Relaxed surfaces of Pd2MnIn (Fm-3m)

Miller indices refer to the conventional cell with roughly a = 6.4 Å. A slab's termination, or an adsorbate's site, needn't be the most stable one. Unless it was free, the lattice is the bulk crystal's, which may come from another functional.

A (110) slab (4 In, 4 Mn and 8 Pd atoms, net moment 18 μB), relaxed in RPBE:
16
Lattice="4.5849 0 0 0 6.484 0 0 0 21.2173" pbc="T T F"
In 0 3.242 6.962
Mn 0 0 7.239
Pd 2.292 1.664 7.303
Pd 2.292 4.82 7.303
Pd 0 1.656 9.438
Pd 0 4.828 9.438
In 2.292 0 9.483
Mn 2.292 3.242 9.483
Mn 0 0 11.734
In 0 3.242 11.734
Pd 2.292 1.586 11.779
Pd 2.292 4.898 11.779
Pd 0 1.578 13.914
Pd 0 4.906 13.914
Mn 2.292 3.242 13.978
In 2.292 0 14.255

A (110) slab with H added as an adsorbate (1 H, 8 In, 8 Mn and 16 Pd atoms, net moment 35.9 μB), relaxed in RPBE with the first 16 atoms held:
33
Lattice="4.5849 6.484 0 -4.5849 6.484 0 0 0 21.2173" pbc="T T F"
In 0 3.242 5.712
In 0 9.726 5.712
Mn 0 0 5.989
Mn 0 6.484 5.989
Pd -2.292 4.82 6.053
Pd 2.292 4.82 6.053
Pd -2.292 8.148 6.053
Pd 2.292 8.148 6.053
Pd 0 1.656 8.188
Mn -2.292 3.242 8.233
Mn 2.292 3.242 8.233
Pd 0 4.828 8.188
In -2.292 6.484 8.233
In 2.292 6.484 8.233
Pd 0 8.14 8.188
Pd 0 11.312 8.188
Mn 0 0.005 10.492
In 0 3.242 10.466
Pd -2.287 4.888 10.52
Pd 2.287 4.888 10.52
Mn 0 6.478 10.492
Pd -2.298 8.079 10.52
Pd 2.298 8.079 10.52
In 0 9.726 10.499
Pd 0 1.644 12.72
Pd 0 4.839 12.721
Pd 0 8.046 12.662
Pd 0 11.407 12.662
Mn -2.276 9.726 12.756
Mn 2.276 9.726 12.756
In -2.292 6.484 12.966
In 2.292 6.484 12.966
H 0 3.242 13.589

A (110) slab with H added as an adsorbate (1 H, 8 In, 8 Mn and 16 Pd atoms, net moment 35.9 μB), relaxed in RPBE with the first 16 atoms held:
33
Lattice="4.5849 6.484 0 -4.5849 6.484 0 0 0 21.2173" pbc="T T F"
In 0 3.242 5.712
In 0 9.726 5.712
Mn 0 0 5.989
Mn 0 6.484 5.989
Pd -2.292 4.82 6.053
Pd 2.292 4.82 6.053
Pd -2.292 8.148 6.053
Pd 2.292 8.148 6.053
Pd 0 1.656 8.188
Mn -2.292 3.242 8.233
Mn 2.292 3.242 8.233
Pd 0 4.828 8.188
In -2.292 6.484 8.233
In 2.292 6.484 8.233
Pd 0 8.14 8.188
Pd 0 11.312 8.188
In -0.048 3.242 10.5
Pd -2.34 4.886 10.511
Pd 2.25 4.89 10.525
Mn -0.044 6.5 10.497
Mn 4.541 6.467 10.497
Pd -2.335 8.078 10.525
Pd 2.245 8.082 10.512
In -0.047 9.726 10.464
Pd -0.078 1.549 12.658
Mn 2.167 3.242 12.746
Pd -0.078 4.934 12.658
Pd -0.094 8.151 12.729
Pd -0.093 11.3 12.73
Mn 2.249 9.726 12.755
In -2.375 6.478 12.97
In 2.21 6.489 12.97
H 0.386 9.725 13.574

A (110) slab (8 In, 8 Mn and 16 Pd atoms, net moment 36.1 μB), relaxed in RPBE with the first 16 atoms held:
32
Lattice="4.5849 6.484 0 -4.5849 6.484 0 0 0 21.2173" pbc="T T F"
In 0 3.242 5.712
In 0 9.726 5.712
Mn 0 0 5.989
Mn 0 6.484 5.989
Pd -2.292 4.82 6.053
Pd 2.292 4.82 6.053
Pd -2.292 8.148 6.053
Pd 2.292 8.148 6.053
Pd 0 1.656 8.188
Mn -2.292 3.242 8.233
Mn 2.292 3.242 8.233
Pd 0 4.828 8.188
In -2.292 6.484 8.233
In 2.292 6.484 8.233
Pd 0 8.14 8.188
Pd 0 11.312 8.188
In 0.021 3.242 10.487
Pd -2.27 4.901 10.532
Pd 2.315 4.902 10.532
Mn -4.565 6.484 10.482
Mn 0.02 6.484 10.482
Pd -2.27 8.066 10.532
Pd 2.315 8.066 10.532
In 0.021 9.726 10.487
Pd 0.03 1.575 12.665
Mn -2.263 3.242 12.73
Pd 0.03 4.909 12.665
Pd 0.03 8.059 12.666
Mn -2.264 9.726 12.73
Pd 0.03 11.393 12.666
In -2.262 6.484 13.017
In 2.322 6.484 13.017
